Relaxed surfaces of NaSeNb4Ta12W5Te (Amm2)

Miller indices refer to the conventional cell with roughly a = 3.3 Å, b = 3.3 Å, c = 80.2 Å. A slab's termination, or an adsorbate's site, needn't be the most stable one. Unless it was free, the lattice is the bulk crystal's, which may come from another functional.

A (001) slab (2 Na, 8 Nb, 2 Se, 24 Ta, 2 Te and 10 W atoms), relaxed in r2SCAN with the first 40 atoms held:
48
Lattice="4.6573 0 0 0 4.6573 0 0 0 55.0615" pbc="T T F"
Ta 2.329 0 12.524
Ta 0 2.329 12.524
Nb 0 0 14.093
Nb 2.329 2.329 14.093
Ta 2.329 0 15.798
Ta 0 2.329 15.798
W 0 0 17.387
W 2.329 2.329 17.387
Ta 2.329 0 18.923
Ta 0 2.329 18.923
Ta 0 0 20.648
Ta 2.329 2.329 20.648
W 2.329 0 22.202
W 0 2.329 22.202
Ta 0 0 23.749
Ta 2.329 2.329 23.749
Ta 2.329 0 25.479
Ta 0 2.329 25.479
W 0 0 27.03
W 2.329 2.329 27.03
Ta 2.329 0 28.581
Ta 0 2.329 28.581
Ta 0 0 30.311
Ta 2.329 2.329 30.311
W 2.329 0 31.859
W 0 2.329 31.859
Ta 0 0 33.412
Ta 2.329 2.329 33.412
Ta 2.329 0 35.137
Ta 0 2.329 35.137
W 0 0 36.672
W 2.329 2.329 36.672
Ta 2.329 0 38.26
Ta 0 2.329 38.26
Nb 0 0 39.958
Nb 2.329 2.329 39.958
Ta 2.329 0 41.547
Ta 0 2.329 41.547
Nb 0 0 43.229
Nb 2.329 2.329 43.229
Na 0 0 7.541
Se 2.329 0 9.491
Se 0 2.329 9.491
Nb 0 0 10.839
Nb 2.329 2.329 10.813
Te 2.328 0 44.83
Te 0 2.328 44.83
Na 4.653 4.653 46.992

A (001) slab (1 Na, 4 Nb, 1 Se, 12 Ta, 1 Te and 5 W atoms), relaxed in r2SCAN with the first 18 atoms held:
24
Lattice="3.2932 0 0 0 3.2932 0 0 0 52.3069" pbc="T T F"
Ta 1.647 1.647 12.524
Nb 0 0 14.093
Ta 1.647 1.647 15.798
W 0 0 17.387
Ta 1.647 1.647 18.923
Ta 0 0 20.648
W 1.647 1.647 22.202
Ta 0 0 23.749
Ta 1.647 1.647 25.479
W 0 0 27.03
Ta 1.647 1.647 28.581
Ta 0 0 30.311
W 1.647 1.647 31.859
Ta 0 0 33.412
Ta 1.647 1.647 35.137
W 0 0 36.672
Ta 1.647 1.647 38.26
Nb 0 0 39.958
Na 0 0 7.359
Se 1.647 1.647 9.506
Nb 0 0 10.824
Ta 1.647 1.647 41.56
Nb 0 0 43.195
Te 1.647 1.647 44.861

A (113) slab (5 Na, 20 Nb, 5 Se, 60 Ta, 5 Te and 25 W atoms), relaxed in r2SCAN with the first 48 atoms held:
120
Lattice="4.6573 0 0 1.1643 40.3131 0 0 0 27.4207" pbc="T T F"
W 2.329 19.356 11.466
Ta 4.657 20.901 11.601
Ta 2.329 22.625 11.751
W 4.657 24.167 11.885
Ta 2.329 25.714 12.019
Na 1.164 39.961 12.09
Ta 4.657 27.433 12.169
Se 2.329 1.62 12.261
W 2.329 28.962 12.302
Nb 4.657 3.018 12.383
Ta 4.657 30.543 12.439
Ta 2.329 4.702 12.529
Nb 2.329 32.235 12.587
Nb 4.657 6.265 12.665
Ta 4.657 33.818 12.724
Ta 2.329 7.964 12.813
Nb 2.329 35.493 12.87
W 4.657 9.547 12.951
Te 4.657 37.115 13.011
Ta 2.329 11.078 13.084
Ta 4.657 12.796 13.233
W 2.329 14.344 13.368
Ta 4.657 15.886 13.502
Ta 2.329 17.609 13.652
W 4.657 19.154 13.786
Ta 2.329 20.699 13.921
Ta 4.657 22.423 14.071
W 2.329 23.965 14.205
Ta 4.657 25.512 14.339
Na 3.493 39.759 14.41
Ta 2.329 27.231 14.489
Se 4.657 1.418 14.581
W 4.657 28.76 14.622
Nb 2.329 2.816 14.703
Ta 4.657 4.501 14.849
Ta 2.329 30.341 14.759
Nb 4.657 32.033 14.906
Nb 2.329 6.063 14.985
Ta 2.329 33.616 15.044
Ta 4.657 7.762 15.133
Nb 4.657 35.292 15.19
W 2.329 9.346 15.271
Te 2.329 36.914 15.331
Ta 4.657 10.876 15.404
Ta 2.329 12.594 15.553
W 4.657 14.142 15.688
Ta 2.329 15.684 15.822
Ta 4.657 17.407 15.972
Na 4.658 0.961 6.523
Se 2.326 2.758 7.028
Ta 2.327 5.279 8.018
Nb 4.654 3.608 8.113
Nb 4.656 6.723 8.142
Ta 2.328 8.461 8.366
W 4.657 10.002 8.481
Ta 2.329 11.484 8.579
Ta 4.657 13.235 8.743
W 2.329 14.753 8.874
Ta 4.658 16.266 8.999
Ta 2.329 18.019 9.139
Te 2.312 36.607 9.248
W 4.657 19.537 9.267
Na 3.487 39.573 9.3
Se 4.642 1.113 9.426
Ta 2.329 21.065 9.393
Ta 4.657 22.828 9.551
W 2.329 24.355 9.677
Ta 4.657 25.875 9.809
Nb 2.329 3.033 9.861
Ta 2.329 27.635 9.953
W 4.657 29.144 10.094
Ta 2.329 30.66 10.25
Ta 4.657 4.926 10.296
Nb 2.328 6.536 10.429
Nb 4.656 32.458 10.35
Ta 2.326 33.977 10.408
Ta 4.657 8.18 10.553
Nb 4.646 35.523 10.583
W 2.329 9.77 10.683
Ta 4.657 11.315 10.819
Ta 2.329 12.994 10.956
W 4.657 14.555 11.084
Ta 2.329 16.105 11.221
Ta 4.657 17.799 11.36
W 2.329 18.953 16.081
Ta 4.657 20.507 16.205
Ta 2.328 22.199 16.348
W 4.657 23.749 16.487
Ta 2.328 25.303 16.609
Ta 4.657 26.983 16.748
Nb 4.659 2.844 16.9
W 2.329 28.527 16.888
Ta 4.658 30.096 17.023
Ta 2.329 4.454 17.182
Nb 2.33 31.775 17.182
Nb 4.658 5.9 17.273
Ta 2.329 7.645 17.331
Se 2.331 1.709 17.402
W 4.658 9.175 17.478
Ta 4.661 33.352 17.455
Nb 2.336 34.898 17.531
Ta 2.328 10.671 17.616
Na 1.222 39.701 17.563
Ta 4.658 12.441 17.759
W 2.328 13.962 17.897
Ta 4.657 15.48 18.024
Ta 2.328 17.247 18.172
Te 4.662 36.445 18.187
W 4.658 18.77 18.297
Ta 2.328 20.287 18.421
Ta 4.657 22.034 18.571
W 2.329 23.547 18.698
Ta 4.657 25.061 18.831
Ta 2.328 26.786 18.995
W 4.657 28.275 19.107
Ta 2.329 29.774 19.237
Nb 4.66 31.439 19.511
Ta 2.333 32.909 19.701
Nb 4.663 34.417 20.103
Te 2.334 34.836 21.678

A (115) slab (5 Na, 20 Nb, 5 Se, 60 Ta, 5 Te and 25 W atoms), relaxed in r2SCAN with the first 64 atoms held:
120
Lattice="4.6573 0 0 -1.1643 40.5812 0 0 0 29.4845" pbc="T T F"
W 0 14.316 11.871
Ta 2.329 30.542 11.87
Ta 2.329 15.847 12.093
Nb 0 32.222 12.113
Na 3.493 39.964 12.059
Se 2.329 1.342 12.343
Ta 0 17.559 12.341
Ta 2.329 33.795 12.341
Nb 0 2.731 12.544
W 2.329 19.094 12.563
Nb 0 35.459 12.583
Ta 2.329 4.404 12.787
Ta 0 20.629 12.786
Te 2.329 37.071 12.816
Nb 0 5.957 13.012
Ta 2.329 22.341 13.034
Ta 2.329 7.644 13.257
W 0 23.874 13.256
W 0 9.217 13.485
Ta 2.329 25.41 13.479
Ta 2.329 10.737 13.705
Ta 0 27.118 13.726
W 2.329 28.637 13.947
Ta 0 12.444 13.952
W 2.329 13.982 14.175
Ta 0 30.208 14.174
Ta 0 15.513 14.397
Nb 2.329 31.888 14.418
Na 1.164 39.63 14.364
Se 0 1.008 14.648
Ta 2.329 17.225 14.646
Ta 0 33.461 14.646
Nb 2.329 2.397 14.849
W 0 18.76 14.868
Nb 2.329 35.125 14.887
Ta 0 4.07 15.092
Ta 2.329 20.295 15.091
Te 0 36.737 15.121
Nb 2.329 5.623 15.317
Ta 0 22.007 15.339
Ta 0 7.31 15.561
W 2.329 23.54 15.561
W 2.329 8.883 15.789
Ta 0 25.076 15.784
Ta 0 10.403 16.01
Ta 2.329 26.784 16.031
Ta 2.329 12.11 16.257
W 0 28.303 16.251
W 0 13.648 16.48
Ta 2.329 29.874 16.479
Ta 2.329 15.179 16.702
Nb 0 31.554 16.723
Na 3.493 39.296 16.668
Se 2.329 0.674 16.952
Ta 0 16.891 16.95
Ta 2.329 33.127 16.951
Nb 0 2.063 17.154
W 2.329 18.426 17.173
Nb 0 34.791 17.192
Ta 2.329 3.736 17.396
Ta 0 19.961 17.395
Te 2.329 36.403 17.425
Nb 0 5.289 17.621
Ta 2.329 21.673 17.643
Na 0 5.899 5.358
Se 2.329 3.858 5.981
Na 2.329 1.538 7.58
Nb 0 3.911 7.853
Ta 2.328 5.347 8.144
Nb 0 6.845 8.51
Ta 2.329 8.468 8.782
W 0 9.952 9.021
Ta 2.329 11.435 9.213
Ta 0 13.125 9.468
Se 0.001 1.978 9.667
W 2.329 14.635 9.682
Ta 0 16.148 9.898
Ta 2.328 17.895 10.154
Nb 2.329 3.244 10.284
Ta 0 4.811 10.42
W 0 19.409 10.37
Ta 2.328 20.922 10.594
Nb 2.329 6.37 10.752
Ta 0 22.681 10.85
Ta 0 8.021 11.028
W 2.329 24.193 11.064
W 2.329 9.578 11.226
Ta 0 25.715 11.282
Ta 0 11.109 11.458
Ta 2.328 27.473 11.525
Ta 2.329 12.777 11.687
W 0 28.966 11.743
Ta 2.328 7.036 17.746
W 0 23.197 17.839
W 0 8.576 17.981
Ta 2.329 24.741 18.043
Ta 2.329 10.063 18.209
Ta 0 26.409 18.274
Ta 0 11.818 18.452
W 2.328 27.938 18.499
W 2.328 13.332 18.673
Ta 0 29.496 18.715
Ta 0 14.845 18.888
Nb 2.328 31.158 18.974
Ta 2.329 16.597 19.141
Ta -0.001 32.714 19.342
W 0 18.111 19.366
Nb 2.327 34.251 19.532
Ta 2.329 19.622 19.582
Ta 0 21.367 19.83
W 2.329 22.878 20.045
Ta 0 24.38 20.251
Te -0.002 35.681 20.256
Ta 2.329 26.081 20.511
W 0 27.561 20.701
Ta 2.328 29.044 20.915
Nb 0 30.673 21.293
Ta 2.328 32.127 21.56
Nb -0.001 33.594 22.074
Te 2.328 33.889 23.68

A (104) slab (4 Na, 16 Nb, 4 Se, 48 Ta, 4 Te and 20 W atoms), relaxed in r2SCAN with the first 35 atoms held:
96
Lattice="3.2932 0 0 1.6466 40.698 0 0 0 27.7488" pbc="T T F"
Ta 1.647 26.041 11.61
Ta 1.647 6.423 11.73
W 3.293 17.774 11.923
Na 1.647 38.617 12.004
Ta 1.647 29.122 12.116
Ta 1.647 9.507 12.236
Ta 3.293 21.012 12.454
Nb 3.293 1.257 12.552
Ta 1.647 32.366 12.648
W 1.647 12.743 12.767
Ta 3.293 24.072 12.956
Nb 3.293 4.474 13.079
Te 1.647 35.632 13.183
Ta 1.647 15.977 13.297
W 3.293 27.289 13.484
W 3.293 7.725 13.612
Ta 1.647 19.038 13.799
Se 3.293 40.304 13.95
Nb 3.293 30.531 14.015
Ta 3.293 10.943 14.14
W 1.647 22.273 14.33
Ta 1.647 2.659 14.45
Nb 3.293 33.759 14.545
Ta 3.293 14.003 14.642
Ta 1.647 25.508 14.86
Ta 1.647 5.89 14.98
W 3.293 17.241 15.173
Na 1.647 38.084 15.254
Ta 1.647 28.589 15.366
Ta 1.647 8.974 15.486
Ta 3.293 20.479 15.704
Nb 3.293 0.724 15.802
Ta 1.647 31.833 15.897
W 1.647 12.21 16.017
Ta 3.293 23.539 16.206
Se 1.647 1.228 7.238
Nb 3.293 31.501 7.512
Nb 3.293 34.033 7.737
Ta 3.293 12.069 7.851
W 1.647 23.334 8.115
Ta 1.647 3.812 8.19
Na 1.647 39.539 8.202
Ta 3.293 14.96 8.329
Ta 1.647 26.571 8.577
Ta 1.647 7.08 8.688
Ta 1.647 29.655 8.862
Ta 1.647 10.097 8.976
W 3.293 18.299 9.011
Ta 3.293 21.575 9.134
Nb 3.293 1.864 9.178
Te 1.647 35.814 9.283
Ta 1.647 32.725 9.424
W 1.647 13.254 9.561
Nb 3.293 5.076 9.848
Ta 3.293 24.599 9.775
Ta 1.647 16.483 10.072
W 3.293 27.839 10.188
W 3.293 8.289 10.347
Ta 1.647 19.617 10.537
Se 1.647 0.199 10.64
Nb 3.293 30.995 10.774
Ta 3.293 11.456 10.915
W 1.647 22.808 11.085
Ta 1.647 3.203 11.203
Nb 3.293 34.324 11.201
Ta 3.293 14.565 11.431
Nb 3.293 3.981 16.294
Ta 1.647 15.413 16.508
Te 1.647 34.984 16.587
W 3.293 26.743 16.718
W 3.293 7.189 16.865
Ta 1.647 18.524 17.02
Nb 3.293 29.92 17.272
Ta 3.293 10.347 17.404
W 1.647 21.712 17.622
Se 3.293 40.107 17.551
Ta 1.647 2.248 17.697
Ta 3.293 13.487 17.872
Ta 1.647 24.938 18.041
Nb 3.293 33.112 18.032
Ta 1.647 5.338 18.156
W 3.293 16.727 18.375
Ta 1.647 27.946 18.65
Ta 1.647 8.345 18.808
W 1.647 11.652 18.926
Ta 3.293 19.893 18.948
Ta 1.647 31.131 18.943
Nb 3.293 0.806 19.216
Na 1.647 36.708 19.226
Ta 3.293 22.967 19.252
Ta 1.647 15.02 19.604
Nb 3.293 3.412 19.651
W 3.293 26.167 19.69
W 3.293 6.51 19.816
Ta 1.647 17.918 20.08
Te 1.647 33.739 20.27

A (011) slab (4 Na, 16 Nb, 4 Se, 48 Ta, 4 Te and 20 W atoms), relaxed in r2SCAN with the first 34 atoms held:
96
Lattice="3.2932 0 0 0 40.1952 0 0 0 27.9232" pbc="T T F"
Ta 0 14.338 11.665
W 0 11.081 11.799
Nb 0 7.799 11.934
Nb 0 4.53 12.068
Se 1.647 38.368 12.328
Ta 1.647 35.277 12.455
Ta 1.647 32.005 12.589
Ta 1.647 28.883 12.717
W 1.647 25.607 12.851
Ta 1.647 22.332 12.986
Ta 1.647 19.233 13.113
W 1.647 15.957 13.247
Ta 1.647 12.682 13.381
Ta 1.647 9.562 13.509
Ta 1.647 6.278 13.644
Te 1.647 2.971 13.779
Na 0 0.219 13.892
Nb 0 37.033 14.031
Nb 0 33.777 14.164
W 0 30.485 14.299
Ta 0 27.227 14.433
Ta 0 24.128 14.56
W 0 20.85 14.694
Ta 0 17.572 14.829
Ta 0 14.473 14.956
W 0 11.216 15.089
Nb 0 7.934 15.224
Nb 0 4.665 15.358
Se 1.647 38.503 15.619
Ta 1.647 35.412 15.745
Ta 1.647 32.14 15.879
Ta 1.647 29.018 16.008
W 1.647 25.742 16.142
Ta 1.647 22.467 16.276
Nb 0 36.1 7.409
Nb 0 33.504 7.501
Ta 0 26.942 8.031
W 0 30.371 8.049
Ta 0 23.969 8.156
Ta 0 17.237 8.423
Nb 0 7.69 8.546
Ta 0 14.251 8.545
W 0 20.608 8.48
Nb 0 5.129 8.563
Se 1.647 37.849 8.735
W 0 10.834 8.837
Ta 1.647 35.04 9.201
Ta 1.647 31.918 9.344
Ta 1.647 28.762 9.434
W 1.647 25.499 9.56
Ta 1.647 22.247 9.721
Ta 1.647 19.072 9.85
Na 0 0.07 9.926
W 1.647 15.821 9.943
Te 1.647 3.216 10
Ta 1.647 12.549 10.093
Ta 1.647 9.383 10.253
Ta 1.647 6.237 10.351
Nb 0 36.921 10.712
Nb 0 33.604 10.913
W 0 30.346 11.032
Ta 0 27.133 11.159
Ta 0 23.991 11.303
W 0 20.722 11.43
Ta 0 17.458 11.565
Ta 1.647 19.346 16.375
W 1.647 16.093 16.513
Ta 1.647 12.852 16.635
Ta 1.647 9.708 16.763
Ta 1.647 6.435 16.985
Te 1.647 3.276 17.372
Nb 0 33.868 17.46
Nb 0 37.189 17.455
Na 0 0.203 17.586
W 0 30.624 17.596
Ta 0 27.395 17.717
Ta 0 24.219 17.844
W 0 20.975 17.993
Ta 0 17.747 18.094
Ta 0 14.589 18.227
W 0 11.397 18.359
Nb 0 8.229 18.48
Ta 1.647 35.466 18.8
Nb 0 5.028 18.974
Ta 1.647 32.159 19.031
W 1.647 25.865 19.083
Ta 1.647 29.235 19.163
Se 1.647 38.215 19.205
Ta 1.647 22.498 19.426
W 1.647 16.214 19.466
Ta 1.647 19.576 19.545
Ta 1.647 12.886 19.845
Ta 1.647 10.071 19.994
Ta 1.647 6.964 20.075
Na 0 1.711 20.578
Te 1.647 4.262 21.177
